Relaxed surfaces of NaTi6B10Sb2 (P-3m1)

Miller indices refer to the conventional cell with roughly a = 3.1 Å, c = 25.8 Å. A slab's termination, or an adsorbate's site, needn't be the most stable one. Unless it was free, the lattice is the bulk crystal's, which may come from another functional.

A (0001) slab (20 B, 2 Na, 4 Sb and 12 Ti atoms), relaxed in r2SCAN+rVV10:
38
Lattice="3.0778 0 0 0 5.3309 0 0 0 40.3878" pbc="T T F"
Na 0 0.016 7.327
Sb 1.539 0.897 10.007
Sb 0 3.537 9.988
Ti 1.539 2.667 12.277
Ti 0 5.328 12.272
B 1.539 0.888 13.811
B 0 1.776 13.795
B 0 3.553 13.812
B 1.539 4.442 13.796
Ti 0 0 15.405
Ti 1.539 2.665 15.406
B 1.539 0.888 17.003
B 0 1.777 17.003
B 0 3.554 17.003
B 1.539 4.442 17.002
Ti 0 0 18.602
Ti 1.539 2.666 18.602
B 1.539 0.889 20.194
B 0 1.777 20.194
B 0 3.554 20.194
B 1.539 4.442 20.194
Ti 0 0 21.786
Ti 1.539 2.665 21.786
B 1.539 0.889 23.385
B 0 1.777 23.384
B 0 3.554 23.385
B 1.539 4.443 23.384
Ti 0 0.001 24.982
Ti 1.539 2.666 24.983
B 1.539 0.889 26.592
B 0 1.777 26.577
B 0 3.554 26.591
B 1.539 4.443 26.576
Ti 1.539 2.669 28.115
Ti 0 5.329 28.111
Sb 0 1.768 30.381
Sb 1.539 4.46 30.399
Na 1.539 2.65 33.061

A (01-14) slab (50 B, 5 Na, 10 Sb and 30 Ti atoms), relaxed in r2SCAN+rVV10 with the first 39 atoms held:
95
Lattice="3.0778 0 0 0 27.7018 0 0 0 28.4015" pbc="T T F"
Na 1.539 12.825 11.741
B 0 23.389 12.149
B 1.539 2.604 12.152
Ti 0 18.336 12.33
Ti 0 4.419 12.358
Sb 1.539 15.929 12.371
Ti 1.539 25.206 12.353
B 1.539 6.233 12.564
B 1.539 20.087 12.563
B 0 27.018 12.561
B 0 6.589 13.378
B 0 20.443 13.377
B 1.539 27.36 13.381
Ti 0 1.47 13.588
Ti 1.539 8.339 13.611
Sb 0 10.746 13.57
Ti 1.539 22.257 13.583
B 1.539 3.287 13.793
B 0 24.072 13.789
Na 0 13.851 14.201
B 0 3.63 14.612
B 1.539 24.415 14.609
Ti 1.539 5.445 14.818
Sb 0 16.955 14.831
Ti 1.539 19.362 14.79
Ti 0 26.232 14.814
B 1.539 0.342 15.021
B 0 7.259 15.024
B 0 21.113 15.023
B 0 0.684 15.841
B 1.539 7.615 15.839
B 1.539 21.469 15.837
Ti 1.539 2.495 16.048
Sb 1.539 11.772 16.03
Ti 0 23.283 16.043
Ti 0 9.365 16.071
B 1.539 25.098 16.249
B 0 4.313 16.253
Na 1.539 14.877 16.661
Sb 1.539 14.195 6.625
Ti 0 16.511 7.321
B 1.539 18.024 7.763
B 0 25.19 7.947
Na 0 11.754 8.326
B 0 18.489 8.411
B 1.539 25.402 8.4
Ti 1.539 20.278 8.776
Ti 0 27.308 8.776
B 1.539 1.253 9.007
B 0 21.966 8.994
B 0 1.687 9.639
Sb 0 14.798 9.567
B 1.539 22.376 9.666
Ti 1.539 17.297 9.901
Ti 0 24.188 9.934
Ti 1.539 3.467 9.985
B 0 19.074 10.11
B 1.539 26.043 10.102
B 0 5.152 10.197
Sb 1.539 9.551 10.429
B 1.539 5.593 10.846
B 1.539 19.425 10.926
B 0 26.371 10.93
Ti 1.539 0.473 11.185
Ti 0 7.305 11.189
Ti 0 21.233 11.19
B 0 2.295 11.337
B 1.539 23.043 11.344
B 1.539 4.648 17.058
B 0 25.415 17.066
Ti 0 6.457 17.22
Ti 0 20.402 17.217
Ti 1.539 27.252 17.216
B 0 1.346 17.471
B 1.539 8.266 17.479
B 1.539 22.117 17.558
Sb 1.539 18.157 17.983
B 0 22.561 18.208
B 1.539 1.682 18.289
B 0 8.619 18.292
Ti 0 3.499 18.419
Ti 1.539 24.255 18.417
Ti 1.539 10.397 18.505
B 1.539 5.269 18.769
Sb 0 12.895 18.839
B 0 26.05 18.761
B 0 5.71 19.404
B 1.539 26.494 19.404
Ti 0 0.427 19.556
Ti 1.539 7.41 19.627
B 0 9.195 19.996
Na 0 15.928 20.082
B 1.539 9.658 20.645
Ti 0 11.177 21.083
Sb 1.539 13.491 21.784

A (10-14) slab (50 B, 5 Na, 10 Sb and 30 Ti atoms), relaxed in r2SCAN+rVV10 with the first 57 atoms held:
95
Lattice="3.0778 0 0 0 27.7018 0 0 0 30.6347" pbc="T T F"
Na 1.539 10.773 11.741
Sb 0 13.536 11.93
B 0 0.21 12.149
B 1.539 20.995 12.153
Ti 0 5.262 12.33
Ti 0 19.179 12.358
Ti 1.539 26.094 12.353
B 1.539 3.497 12.557
B 1.539 17.351 12.558
B 0 24.282 12.561
B 0 3.169 13.383
B 0 17.023 13.384
B 1.539 23.94 13.381
Ti 1.539 1.341 13.583
Ti 1.539 15.259 13.611
Ti 0 22.129 13.588
B 1.539 20.31 13.792
B 0 27.227 13.789
Sb 1.539 6.985 14.011
Na 0 9.747 14.201
Sb 1.539 12.51 14.39
B 0 19.969 14.613
B 1.539 26.886 14.609
Ti 1.539 4.236 14.79
Ti 1.539 18.154 14.818
Ti 0 25.068 14.814
B 0 2.472 15.017
B 0 16.325 15.018
B 1.539 23.256 15.021
B 1.539 2.144 15.843
B 1.539 15.997 15.844
B 0 22.914 15.841
Ti 0 0.315 16.043
Ti 1.539 21.103 16.048
Ti 0 14.233 16.071
B 1.539 26.201 16.249
B 0 19.285 16.252
Sb 0 5.959 16.472
Na 1.539 8.722 16.661
Sb 0 11.484 16.85
B 1.539 18.944 17.073
B 0 25.86 17.069
Ti 0 3.21 17.251
Ti 0 17.128 17.278
Ti 1.539 24.042 17.274
B 1.539 1.446 17.477
B 1.539 15.299 17.479
B 0 22.231 17.481
B 0 1.118 18.303
B 0 14.971 18.304
B 1.539 21.888 18.301
Ti 1.539 13.207 18.531
Ti 0 20.077 18.508
Ti 1.539 26.991 18.503
B 1.539 18.259 18.713
B 0 25.175 18.709
Sb 1.539 4.933 18.932
Sb 1.539 9.746 7.717
B 1.539 5.73 7.838
Ti 0 7.357 7.773
Na 0 12.557 8.155
B 0 5.172 8.434
Ti 1.539 3.32 8.764
B 0 1.625 8.983
Sb 1.539 15.249 9.069
B 1.539 1.17 9.612
Ti 1.539 6.18 10.005
Ti 0 27.054 9.971
B 0 4.457 10.112
B 1.539 25.372 10.194
B 0 24.912 10.841
B 1.539 4.128 10.939
Sb 0 8.224 10.913
Ti 0 2.342 11.184
Ti 0 16.249 11.216
Ti 1.539 23.102 11.204
B 1.539 0.521 11.32
B 0 21.414 11.449
B 1.539 24.738 19.408
B 0 17.964 19.53
Ti 1.539 16.138 19.676
Ti 0 23.074 19.655
Sb 1.539 10.202 19.899
B 0 14.324 19.934
Na 0 7.467 19.988
B 1.539 21.269 20.014
B 0 20.813 20.663
B 1.539 14.022 20.775
Ti 1.539 19.145 20.889
Ti 0 12.264 20.976
B 0 17.361 21.229
B 1.539 16.935 21.86
Ti 0 15.279 22.095
B 1.539 13.393 22.472
B 0 13.204 22.938

A (01-14) slab (50 B, 5 Na, 10 Sb and 30 Ti atoms), relaxed in r2SCAN+rVV10 with the first 31 atoms held:
95
Lattice="3.0778 0 0 0 27.7018 0 0 0 26.9427" pbc="T T F"
B 1.539 5.563 11.92
B 1.539 19.417 11.918
B 0 26.334 11.922
Ti 1.539 0.444 12.129
Sb 1.539 9.721 12.111
Ti 0 21.231 12.124
Ti 0 7.314 12.152
B 0 2.261 12.334
B 1.539 23.046 12.33
Na 1.539 12.825 12.742
B 0 23.389 13.15
B 1.539 2.604 13.154
Ti 0 18.336 13.332
Ti 0 4.419 13.359
Sb 1.539 15.929 13.373
Ti 1.539 25.206 13.355
B 1.539 6.233 13.566
B 1.539 20.087 13.564
B 0 27.018 13.562
B 0 6.589 14.38
B 0 20.443 14.378
B 1.539 27.36 14.382
Ti 0 1.47 14.589
Ti 1.539 8.339 14.612
Sb 0 10.746 14.571
Ti 1.539 22.257 14.585
B 1.539 3.287 14.794
B 0 24.072 14.79
Na 0 13.851 15.202
B 0 3.63 15.614
B 1.539 24.415 15.61
Na 1.539 10.643 6.895
Sb 1.539 13.938 7.581
B 0 0.435 7.729
B 1.539 21.195 7.719
B 1.539 0.653 8.181
B 0 21.406 8.166
Ti 0 16.332 8.364
Ti 0 2.55 8.559
Ti 1.539 23.314 8.553
B 1.539 4.209 8.785
B 1.539 17.887 8.75
B 0 24.967 8.77
Sb 0 8.557 8.854
B 0 4.625 9.425
B 0 18.335 9.435
B 1.539 25.364 9.447
Ti 1.539 6.343 9.744
Ti 1.539 20.168 9.703
Ti 0 27.151 9.72
Na 0 11.692 9.773
B 1.539 1.299 9.878
B 0 22.053 9.871
B 0 1.622 10.707
Sb 0 14.763 10.651
B 1.539 22.381 10.699
Ti 1.539 17.244 10.915
Ti 1.539 3.433 10.964
Ti 0 24.195 10.957
B 0 5.242 11.116
B 0 19.007 11.118
B 1.539 26.002 11.122
Ti 1.539 5.435 15.814
Ti 1.539 19.351 15.844
Ti 0 26.221 15.807
B 1.539 0.32 16.01
B 0 7.256 16.026
B 0 21.103 16.028
Sb 0 16.987 16.089
B 0 0.658 16.814
B 1.539 7.625 16.825
B 1.539 21.466 16.83
Ti 1.539 2.476 16.987
Ti 0 23.283 16.983
Ti 0 9.381 17.06
B 0 4.279 17.245
B 1.539 25.081 17.234
Sb 1.539 11.887 17.416
B 1.539 4.612 18.062
B 0 25.419 18.052
Ti 0 6.437 18.174
Ti 0 20.429 18.214
Ti 1.539 27.229 18.173
B 0 1.277 18.517
B 1.539 8.182 18.533
B 1.539 22.125 18.525
Sb 1.539 18.191 18.891
Na 1.539 14.98 19.041
B 1.539 1.713 19.169
B 0 8.629 19.19
B 0 22.562 19.173
Ti 0 3.354 19.323
Ti 1.539 24.191 19.322
Ti 1.539 10.151 19.646
Sb 0 12.42 20.414

A (10-13) slab (50 B, 5 Na, 10 Sb and 30 Ti atoms), relaxed in r2SCAN+rVV10 with the first 63 atoms held:
95
Lattice="3.0778 0 0 1.5389 26.7891 0 0 0 32.2091" pbc="T T F"
Ti 3.078 22.883 11.813
Ti 3.078 5.972 12.11
B 1.539 21.091 12.184
B 3.078 0.925 12.393
B 1.539 4.235 12.498
Ti 1.539 16.044 12.467
Ti 3.078 25.922 12.764
B 3.078 20.827 13.032
B 1.539 24.137 13.137
B 3.078 3.985 13.35
Ti 1.539 19.037 13.404
Sb 1.539 13.378 13.495
Sb 1.539 7.842 13.626
Na 3.078 10.61 13.561
Ti 1.539 2.182 13.718
B 3.078 17.235 13.771
B 3.078 23.872 13.985
B 3.078 0.393 14.089
Ti 1.539 22.087 14.357
B 1.539 16.984 14.623
Ti 1.539 5.176 14.654
B 3.078 20.295 14.728
B 1.539 0.129 14.937
B 3.078 3.44 15.042
Ti 3.078 15.248 15.011
Ti 1.539 25.126 15.308
B 1.539 20.031 15.576
B 3.078 23.341 15.681
B 1.539 3.189 15.894
Ti 3.078 18.242 15.947
Sb 3.078 12.582 16.039
Na 1.539 9.814 16.105
Sb 3.078 7.046 16.17
Ti 3.078 1.387 16.262
B 1.539 16.44 16.315
B 1.539 23.076 16.529
B 3.078 26.387 16.633
Ti 3.078 21.291 16.901
Ti 3.078 4.38 17.198
B 3.078 16.189 17.167
B 1.539 19.5 17.272
B 1.539 26.122 17.481
B 1.539 2.644 17.586
Ti 1.539 14.453 17.555
Ti 3.078 24.331 17.852
B 3.078 19.235 18.12
B 1.539 22.546 18.225
B 3.078 2.393 18.438
Ti 1.539 17.446 18.491
Na 3.078 9.019 18.648
Sb 1.539 11.787 18.583
Sb 1.539 6.25 18.714
Ti 1.539 0.591 18.806
B 3.078 15.644 18.859
B 3.078 22.281 19.072
B 1.539 25.591 19.177
Ti 1.539 20.496 19.445
Ti 1.539 3.585 19.742
B 1.539 15.393 19.711
B 3.078 18.704 19.816
B 3.078 25.327 20.025
Ti 3.078 13.657 20.099
Ti 1.539 23.535 20.396
B 1.539 5.657 7.774
B 3.078 5.499 8.238
Ti 1.539 3.629 8.762
B 3.078 1.994 9.133
Ti 1.539 6.77 9.665
B 1.539 1.619 9.802
B 3.078 4.995 9.965
Na 1.539 11.932 10.175
Ti 1.539 26.661 10.3
Sb 3.078 9.014 10.4
Sb 3.078 14.755 10.484
B 3.078 25.022 10.677
B 1.539 4.751 10.824
Ti 3.078 2.964 11.238
B 1.539 24.618 11.36
B 1.539 1.156 11.551
B 1.539 18.473 20.658
B 3.078 21.799 20.849
Ti 3.078 16.665 20.971
B 1.539 14.877 21.385
B 1.539 21.396 21.532
Sb 3.078 4.873 21.725
Sb 3.078 10.615 21.809
Ti 3.078 19.757 21.909
Na 1.539 7.697 22.034
B 3.078 14.633 22.244
B 1.539 18.009 22.407
Ti 1.539 12.858 22.545
B 3.078 17.634 23.076
Ti 1.539 16 23.447
B 3.078 14.129 23.971
B 1.539 13.971 24.435

A (10-12) slab (40 B, 4 Na, 8 Sb and 24 Ti atoms), relaxed in r2SCAN+rVV10 with the first 42 atoms held:
76
Lattice="3.0778 0 0 0 26.1177 0 0 0 29.3918" pbc="T T F"
B 1.539 1.854 11.977
Ti 0 6.669 12.073
Ti 1.539 19.799 12.088
B 0 24.667 12.196
B 1.539 4.979 12.629
B 0 18.041 12.629
Sb 1.539 14.175 12.731
Ti 1.539 22.927 12.74
B 0 1.674 12.847
Na 0 11.427 13.065
B 0 21.18 13.284
Sb 1.539 8.678 13.4
Ti 1.539 26.044 13.39
B 0 4.812 13.502
B 1.539 17.874 13.502
B 0 24.304 13.935
Ti 1.539 3.055 14.043
Ti 0 16.184 14.057
B 1.539 20.999 14.154
B 0 1.31 14.586
Ti 1.539 6.125 14.683
Ti 0 19.255 14.698
B 1.539 24.123 14.805
B 0 4.435 15.238
B 1.539 17.497 15.239
Sb 0 13.631 15.34
Ti 0 22.383 15.35
B 1.539 1.13 15.456
Na 1.539 10.883 15.675
B 1.539 20.636 15.893
Sb 0 8.134 16.009
Ti 0 25.5 16
B 1.539 4.268 16.111
B 0 17.33 16.112
B 1.539 23.76 16.545
Ti 0 2.511 16.652
Ti 1.539 15.64 16.667
B 0 20.455 16.763
B 1.539 0.766 17.196
Ti 0 5.581 17.292
Ti 1.539 18.711 17.307
B 0 23.579 17.414
B 1.539 5.951 7.799
B 0 5.835 8.273
Ti 1.539 4.018 8.966
B 0 2.425 9.492
Ti 1.539 7.239 9.579
Na 1.539 12.413 9.595
Sb 0 15.244 9.638
B 0 5.492 10.036
Sb 0 9.538 10.099
B 1.539 2.116 10.194
Ti 0 0.426 10.873
B 1.539 5.331 10.914
B 1.539 24.939 11.43
Ti 0 3.595 11.499
Ti 1.539 16.755 11.483
B 0 16.941 17.833
Ti 1.539 21.858 17.893
B 0 0.5 17.96
B 0 20.134 18.486
Ti 1.539 25.008 18.508
Sb 1.539 12.683 18.633
B 1.539 16.744 18.699
Ti 0 14.992 19.119
Sb 1.539 7.027 19.173
Na 0 9.84 19.183
B 0 23.33 19.193
B 1.539 19.98 19.36
Ti 0 18.186 19.835
B 1.539 23.017 19.894
B 1.539 16.323 20.438
Ti 0 21.455 20.434
B 0 16.252 20.938
B 1.539 19.672 21.149
B 0 19.516 21.631

A (01-12) slab (40 B, 4 Na, 8 Sb and 24 Ti atoms), relaxed in r2SCAN+rVV10 with the first 34 atoms held:
76
Lattice="3.0778 0 0 0 26.1177 0 0 0 27.4296" pbc="T T F"
Ti 0 5.775 11.433
Ti 1.539 18.905 11.418
B 1.539 0.907 11.54
B 1.539 7.518 11.977
B 0 20.58 11.976
Ti 0 2.647 12.085
B 1.539 23.901 12.192
Na 1.539 14.147 12.41
B 1.539 4.393 12.629
Ti 0 25.647 12.735
B 0 7.714 12.844
B 1.539 20.776 12.843
B 1.539 1.27 13.28
Ti 1.539 9.389 13.402
Ti 0 22.519 13.387
B 0 4.575 13.498
Sb 1.539 17.077 13.614
Sb 0 11.761 13.815
B 1.539 24.263 13.931
Ti 1.539 6.319 14.042
Ti 0 19.449 14.028
B 0 1.451 14.15
B 0 8.062 14.586
B 1.539 21.124 14.586
Ti 1.539 3.191 14.695
B 0 24.445 14.801
Na 0 14.691 15.019
B 0 4.937 15.238
Ti 1.539 0.073 15.344
B 1.539 8.258 15.453
B 0 21.32 15.453
B 0 1.814 15.889
Ti 0 9.933 16.011
Ti 1.539 23.063 15.997
B 1.539 3.437 7.737
Sb 1.539 16.439 7.669
B 0 3.604 8.222
B 1.539 0.237 8.398
Ti 0 18.599 8.742
B 0 0.29 8.919
Ti 1.539 5.369 8.932
Na 0 13.727 8.865
Ti 1.539 2.13 9.528
B 0 6.959 9.469
B 1.539 20.014 9.465
B 0 3.906 10.014
B 1.539 7.239 10.185
B 0 20.335 10.19
Ti 1.539 25.1 10.241
Sb 1.539 11.186 10.502
Sb 0 16.503 10.642
B 0 0.711 10.685
Ti 0 8.842 10.838
B 1.539 4.06 10.894
Ti 1.539 21.972 10.878
B 0 23.708 11.351
B 1.539 5.107 16.098
B 0 24.792 16.525
Ti 0 6.866 16.557
Ti 1.539 20.013 16.611
B 1.539 2.019 16.746
Sb 1.539 12.335 16.782
Sb 0 17.662 16.906
Ti 0 3.705 17.124
B 1.539 8.501 17.242
B 0 21.618 17.255
B 1.539 24.963 17.397
Ti 0 0.578 17.846
B 0 8.821 17.967
B 1.539 21.898 17.967
Na 1.539 15.118 18.547
Ti 0 23.515 18.5
Ti 1.539 10.242 18.685
B 1.539 25.329 19.178
B 0 25.428 19.669
Sb 0 12.402 19.755

A (01-13) slab (50 B, 5 Na, 10 Sb and 30 Ti atoms), relaxed in r2SCAN+rVV10 with the first 36 atoms held:
95
Lattice="3.0778 0 0 -1.5389 26.7891 0 0 0 27.435" pbc="T T F"
B 0 8.228 11.436
B 1.539 4.902 11.546
Ti 0 20.022 11.471
Ti 1.539 9.95 11.829
B 0 25.07 11.754
B 1.539 21.744 11.864
Sb 0 12.35 12.009
Ti 0 0.072 12.125
B 0 5.168 12.393
B 1.539 1.857 12.498
B 0 22.023 12.707
Ti 1.539 6.956 12.765
Na 0 15.384 12.922
B 0 8.744 13.137
Ti 1.539 23.811 13.079
B 0 2.122 13.346
B 0 25.599 13.451
Ti 1.539 3.906 13.719
Sb 0 18.417 13.835
B 1.539 9.024 13.98
Ti 1.539 20.818 14.015
B 0 5.697 14.089
B 1.539 25.866 14.298
Ti 0 10.745 14.373
B 0 22.539 14.408
Sb 1.539 13.146 14.553
Ti 1.539 0.867 14.669
B 1.539 5.963 14.937
B 0 2.652 15.042
Ti 0 7.752 15.309
B 1.539 22.819 15.251
Na 1.539 16.179 15.466
Ti 0 24.607 15.623
B 1.539 9.539 15.681
B 1.539 2.917 15.89
B 1.539 26.395 15.995
Na 0 13.711 6.937
B 1.539 0.435 7.732
B 0 20.633 7.714
Ti 1.539 5.511 7.874
Sb 0 16.777 8.01
Ti 1.539 22.26 8.071
B 0 0.601 8.22
B 0 7.126 8.177
B 0 23.937 8.491
Ti 1.539 2.411 8.749
Sb 1.539 11.448 8.695
Ti 1.539 19.34 8.669
B 1.539 7.487 8.868
B 0 4.176 9.027
B 1.539 24.277 9.191
Ti 0 9.168 9.33
B 0 20.983 9.375
Ti 0 26.057 9.614
B 1.539 4.423 9.87
Na 1.539 14.486 9.906
B 0 1.08 9.969
B 1.539 21.23 10.197
Ti 0 6.186 10.289
B 1.539 7.975 10.606
Ti 0 23.011 10.6
B 1.539 1.345 10.812
B 1.539 24.8 10.918
Sb 1.539 17.529 10.963
Ti 0 3.134 11.192
Ti 0 4.681 16.242
B 0 9.854 16.512
B 1.539 6.475 16.625
Ti 0 21.611 16.588
Sb 1.539 19.242 16.683
B 0 26.634 16.842
Ti 1.539 11.591 16.886
B 1.539 23.326 16.919
Ti 0 1.648 17.143
B 0 6.739 17.466
Sb 0 14.064 17.452
B 1.539 3.401 17.566
B 0 23.634 17.723
Ti 1.539 8.564 17.807
B 0 10.335 18.233
Ti 1.539 25.379 18.161
B 0 3.659 18.404
B 1.539 0.353 18.586
Ti 1.539 5.414 18.68
B 1.539 10.694 18.962
Ti 1.539 22.624 19.135
B 0 7.233 19.215
B 0 0.767 19.264
B 0 24.139 19.331
Na 0 17.067 19.366
Ti 0 12.17 19.523
Ti 1.539 2.332 19.573
Sb 0 20.281 19.559
B 1.539 7.392 19.699
Sb 1.539 14.376 20.487

A (01-11) slab (40 B, 4 Na, 8 Sb and 24 Ti atoms), relaxed in r2SCAN+rVV10 with the first 28 atoms held:
76
Lattice="3.0778 0 0 -1.5389 25.7064 0 0 0 25.0942" pbc="T T F"
Ti 1.539 17.825 10.718
B 1.539 0.092 10.78
B 0 6.548 11
B 0 22.624 11.111
Na 1.539 12.991 11.222
B 0 3.359 11.332
B 0 19.435 11.443
B 0 0.184 11.663
Ti 1.539 8.158 11.725
B 1.539 22.717 11.994
Ti 1.539 5.038 12.051
B 1.539 19.542 12.325
Ti 1.539 1.86 12.382
Sb 0 10.475 12.377
Sb 1.539 15.784 12.717
Ti 0 24.399 12.712
B 0 6.717 12.769
Ti 0 21.221 13.043
B 0 3.542 13.1
B 0 0.369 13.431
Ti 0 18.101 13.369
B 1.539 6.824 13.651
B 1.539 22.9 13.762
Na 0 13.268 13.873
B 1.539 3.635 13.984
B 1.539 19.711 14.094
B 1.539 0.461 14.314
Ti 0 8.434 14.377
Sb 1.539 15.815 6.509
Na 0 13.045 7.454
Ti 0 23.91 7.612
B 0 6.375 7.849
Ti 0 20.704 7.922
Ti 0 17.708 7.984
B 0 3.032 8.123
B 1.539 25.42 8.227
B 1.539 6.431 8.34
B 1.539 22.368 8.491
B 1.539 3.069 8.649
Sb 1.539 10.462 8.788
B 1.539 19.189 8.821
B 0 25.62 9.001
Ti 0 8.123 9.222
B 0 22.453 9.371
Ti 0 4.825 9.459
Sb 0 15.54 9.691
B 0 19.274 9.683
Ti 0 1.548 9.778
B 1.539 6.517 10.123
Ti 1.539 24.107 10.131
Ti 1.539 20.942 10.414
B 1.539 3.266 10.451
B 0 22.993 14.643
Ti 0 5.317 14.68
Ti 0 2.152 14.963
B 0 19.742 14.972
Ti 1.539 24.711 15.316
B 1.539 6.986 15.411
Sb 1.539 10.719 15.403
Ti 1.539 21.434 15.635
B 1.539 3.806 15.723
Ti 1.539 18.137 15.872
B 1.539 0.639 16.093
B 0 7.07 16.273
Sb 0 15.797 16.307
B 0 23.19 16.445
B 0 3.891 16.603
B 0 19.828 16.754
B 0 0.839 16.868
B 1.539 23.227 16.971
Ti 1.539 8.551 17.11
Ti 1.539 5.555 17.172
B 1.539 19.884 17.245
Ti 1.539 2.349 17.482
Na 1.539 13.214 17.64
Sb 0 10.444 18.585

A (10-11) slab (40 B, 4 Na, 8 Sb and 24 Ti atoms), relaxed in r2SCAN+rVV10 with the first 38 atoms held:
76
Lattice="3.0778 0 0 1.5389 25.7064 0 0 0 28.2975" pbc="T T F"
Ti 3.078 1.031 11.663
B 3.078 18.698 11.718
Ti 3.078 4.209 11.994
B 3.078 21.887 12.05
Sb 1.539 14.863 12.211
Ti 3.078 7.329 12.319
B 3.078 25.062 12.381
B 1.539 18.621 12.603
B 1.539 2.529 12.712
Na 3.078 12.162 12.823
B 1.539 21.796 12.934
B 1.539 5.704 13.043
Ti 3.078 16.996 13.327
B 1.539 24.969 13.265
Sb 1.539 9.462 13.435
B 3.078 2.437 13.596
Ti 3.078 20.115 13.652
B 3.078 5.626 13.928
Ti 3.078 23.294 13.984
Ti 1.539 0.754 14.314
B 1.539 18.422 14.369
Ti 1.539 3.933 14.645
B 1.539 21.611 14.701
Sb 3.078 14.586 14.863
Ti 1.539 7.052 14.97
B 1.539 24.785 15.032
B 3.078 18.345 15.254
B 3.078 2.252 15.363
Na 1.539 11.886 15.474
B 3.078 21.52 15.585
B 3.078 5.427 15.694
B 3.078 24.693 15.916
Ti 1.539 16.72 15.978
Sb 3.078 9.185 16.086
B 1.539 2.161 16.247
Ti 1.539 19.839 16.303
B 1.539 5.35 16.58
Ti 1.539 23.017 16.635
B 1.539 2.978 7.757
B 1.539 6.322 8.14
B 3.078 2.879 8.254
B 3.078 6.294 8.64
Sb 3.078 15.693 8.952
Ti 1.539 1.178 9.135
Na 1.539 12.881 9.198
Ti 1.539 4.488 9.414
Ti 1.539 7.757 9.829
B 1.539 25.356 9.834
Sb 3.078 10.114 10.039
B 3.078 2.759 10.064
B 3.078 6.039 10.41
B 3.078 25.135 10.573
Ti 1.539 17.269 10.735
B 1.539 2.684 10.955
Ti 1.539 20.364 11.184
B 1.539 5.923 11.29
Ti 1.539 23.587 11.419
Ti 3.078 0.461 16.879
B 3.078 18.125 17.008
Ti 3.078 3.684 17.114
B 3.078 21.364 17.342
Ti 3.078 6.779 17.563
B 3.078 24.619 17.724
B 1.539 18.009 17.887
B 1.539 21.289 18.234
Sb 1.539 13.934 18.258
Ti 3.078 16.291 18.468
B 1.539 24.399 18.464
Ti 3.078 19.56 18.884
Na 3.078 11.167 19.099
Ti 3.078 22.87 19.162
Sb 1.539 8.355 19.345
B 1.539 17.754 19.657
B 1.539 21.169 20.044
B 3.078 17.726 20.157
B 3.078 21.07 20.54

A (01-13) slab (50 B, 5 Na, 10 Sb and 30 Ti atoms), relaxed in r2SCAN+rVV10 with the first 34 atoms held:
95
Lattice="3.0778 0 0 -1.5389 26.7891 0 0 0 27.3826" pbc="T T F"
Ti 1.539 8.358 11.405
B 1.539 20.152 11.44
Sb 0 10.759 11.585
Ti 1.539 25.269 11.701
B 0 3.577 11.969
B 1.539 0.265 12.074
Ti 1.539 5.365 12.341
B 0 20.432 12.283
Na 0 13.792 12.498
B 0 7.153 12.713
Ti 1.539 22.22 12.655
B 0 0.53 12.922
B 0 24.008 13.027
Ti 1.539 2.315 13.295
Sb 0 16.826 13.411
B 1.539 7.432 13.556
Ti 1.539 19.226 13.591
B 0 4.106 13.665
Ti 0 9.154 13.949
B 1.539 24.274 13.874
B 0 20.948 13.984
Sb 1.539 11.555 14.129
Ti 0 26.065 14.245
B 1.539 4.372 14.513
B 0 1.061 14.618
B 1.539 21.228 14.827
Ti 0 6.161 14.885
Na 1.539 14.588 15.042
Ti 0 23.015 15.199
B 1.539 7.948 15.257
B 1.539 1.326 15.466
B 1.539 24.804 15.571
Ti 0 3.111 15.839
Sb 1.539 17.621 15.955
Na 0 12.348 6.366
Sb 0 15.469 7.253
Ti 1.539 20.739 7.747
B 0 5.849 7.965
Sb 1.539 10.032 7.999
B 1.539 25.902 7.974
B 0 22.323 8.052
Ti 1.539 0.728 8.295
B 1.539 5.963 8.435
Ti 1.539 17.654 8.457
B 0 2.431 8.709
B 1.539 22.735 8.734
B 0 19.356 8.898
Ti 0 7.834 8.964
Ti 0 24.547 9.126
B 1.539 2.786 9.39
Na 1.539 12.985 9.361
B 1.539 26.294 9.614
B 1.539 19.626 9.737
Ti 0 4.576 9.822
B 1.539 6.413 10.163
Ti 0 21.412 10.167
B 0 26.546 10.428
B 1.539 23.25 10.467
Sb 1.539 15.963 10.569
Ti 0 1.531 10.823
B 0 6.655 11.016
Ti 0 18.407 11.045
B 1.539 3.317 11.128
B 0 23.497 11.316
B 0 8.253 16.071
Ti 0 19.996 16.142
B 1.539 4.879 16.217
B 0 25.077 16.405
Ti 1.539 9.972 16.505
B 1.539 21.73 16.522
Ti 0 0.065 16.716
B 1.539 1.834 17.11
B 0 5.123 17.066
Sb 0 12.431 17.071
Ti 1.539 6.954 17.356
B 0 22.006 17.372
Ti 1.539 23.831 17.697
B 0 8.719 17.785
B 0 2.083 17.926
B 0 25.612 18.14
Ti 1.539 3.827 18.409
B 1.539 8.977 18.616
Ti 1.539 20.714 18.593
B 0 5.633 18.793
B 1.539 25.948 18.833
Sb 0 18.416 18.958
Ti 0 10.621 19.118
B 0 22.502 19.103
Ti 1.539 0.865 19.245
Na 0 15.186 19.315
B 1.539 6.04 19.474
B 0 2.477 19.565
B 1.539 22.682 19.584
Ti 0 7.615 19.786
Sb 1.539 12.592 20.487
